Relaxed point defects in W17Re12 (I-43m)

Each is one defect in a periodic cell, named by the atoms that it adds and removes. Nearby atoms may have rearranged, and its site needn't be the most stable one. Unless it was free, the lattice is the bulk crystal's, which may come from another functional.

Cu in place of one W atom (CuRe24W33), relaxed in r2SCAN:
58
Lattice="0 0 -9.6911 0 9.6911 0 9.6911 0 0" pbc="T T T"
W 0.001 0.001 -9.686
W 6.218 3.47 -9.265
W 3.47 6.218 -9.265
Re 6.931 0.883 -8.786
Re 8.79 2.741 -8.812
Re 0.883 6.931 -8.786
Re 2.741 8.79 -8.812
W 4.402 1.37 -8.319
W 1.37 4.402 -8.319
W 8.331 5.259 -8.317
W 5.259 8.331 -8.317
W 1.712 1.712 -7.974
W 7.956 7.956 -7.966
Re 3.947 3.947 -7.603
Re 5.731 5.731 -7.6
Re 8.783 0.873 -6.936
Re 0.873 8.783 -6.936
W 6.58 3.117 -6.565
W 3.117 6.58 -6.565
W 6.186 0.432 -6.184
W 9.308 3.415 -6.223
W 0.432 6.186 -6.184
W 3.415 9.308 -6.223
Re 3.961 2.124 -5.717
Re 2.124 3.961 -5.717
Re 7.602 5.719 -5.747
Re 5.719 7.602 -5.747
Cu 1.381 1.381 -5.304
W 8.296 8.296 -5.258
W 4.871 4.871 -4.841
W 8.387 1.315 -4.418
W 1.315 8.387 -4.418
Re 7.623 3.946 -3.957
Re 3.946 7.623 -3.957
Re 5.757 2.108 -3.949
Re 2.108 5.757 -3.949
W 3.455 0.445 -3.526
W 0.445 3.455 -3.526
W 9.274 6.223 -3.469
W 6.223 9.274 -3.469
W 3.125 3.125 -3.124
W 6.568 6.568 -3.129
Re 0.914 0.914 -2.742
Re 8.81 8.81 -2.729
Re 5.744 3.958 -2.099
Re 3.958 5.744 -2.099
W 7.974 1.727 -1.717
W 1.727 7.974 -1.717
W 5.261 1.369 -1.384
W 8.329 4.418 -1.37
W 1.369 5.261 -1.384
W 4.418 8.329 -1.37
Re 2.75 0.891 -0.897
Re 0.891 2.75 -0.897
Re 8.8 6.939 -0.883
Re 6.939 8.8 -0.883
W 3.486 3.486 -0.429
W 6.208 6.208 -0.421

Cu in place of one Re atom (CuRe23W34), relaxed in r2SCAN:
58
Lattice="0 0 -9.6911 0 9.6911 0 9.6911 0 0" pbc="T T T"
W 6.222 3.468 -9.271
W 3.47 6.22 -9.271
Re 6.958 0.896 -8.807
Re 8.825 2.745 -8.801
Re 0.897 6.956 -8.807
Re 2.748 8.823 -8.801
W 4.432 1.363 -8.336
W 1.364 4.43 -8.336
W 8.321 5.267 -8.324
W 5.269 8.32 -8.324
W 1.754 1.752 -7.955
W 7.968 7.966 -7.966
Re 3.949 3.947 -7.596
Re 5.729 5.728 -7.591
Re 8.812 0.897 -6.933
Re 0.898 8.81 -6.933
W 6.575 3.12 -6.559
W 3.122 6.573 -6.559
W 6.233 0.419 -6.218
W 9.273 3.495 -6.21
W 0.421 6.231 -6.218
W 3.497 9.271 -6.211
Re 3.973 2.095 -5.74
Re 2.096 3.971 -5.74
Re 7.592 5.724 -5.74
Re 5.725 7.591 -5.74
W 8.297 8.295 -5.267
W 1.406 1.403 -5.218
W 4.848 4.847 -4.834
W 8.399 1.327 -4.402
W 1.329 8.396 -4.402
Re 5.754 2.069 -3.961
Re 2.071 5.752 -3.961
Re 7.621 3.937 -3.949
Re 3.938 7.62 -3.949
W 3.411 0.436 -3.454
W 0.437 3.408 -3.453
W 9.267 6.228 -3.477
W 6.23 9.266 -3.476
W 3.146 3.144 -3.123
W 6.56 6.559 -3.12
Cu 0.862 0.859 -2.718
Re 8.802 8.8 -2.72
Re 5.749 3.951 -2.101
Re 3.952 5.746 -2.101
W 8.032 1.72 -1.721
W 1.722 8.029 -1.721
W 5.267 1.368 -1.382
W 8.319 4.43 -1.362
W 1.37 5.265 -1.382
W 4.432 8.317 -1.362
Re 2.726 0.904 -0.925
Re 0.906 2.723 -0.925
Re 8.802 6.942 -0.89
Re 6.944 8.8 -0.89
W 3.488 3.486 -0.424
W 6.209 6.207 -0.415
W 0.025 0.024 -0.032
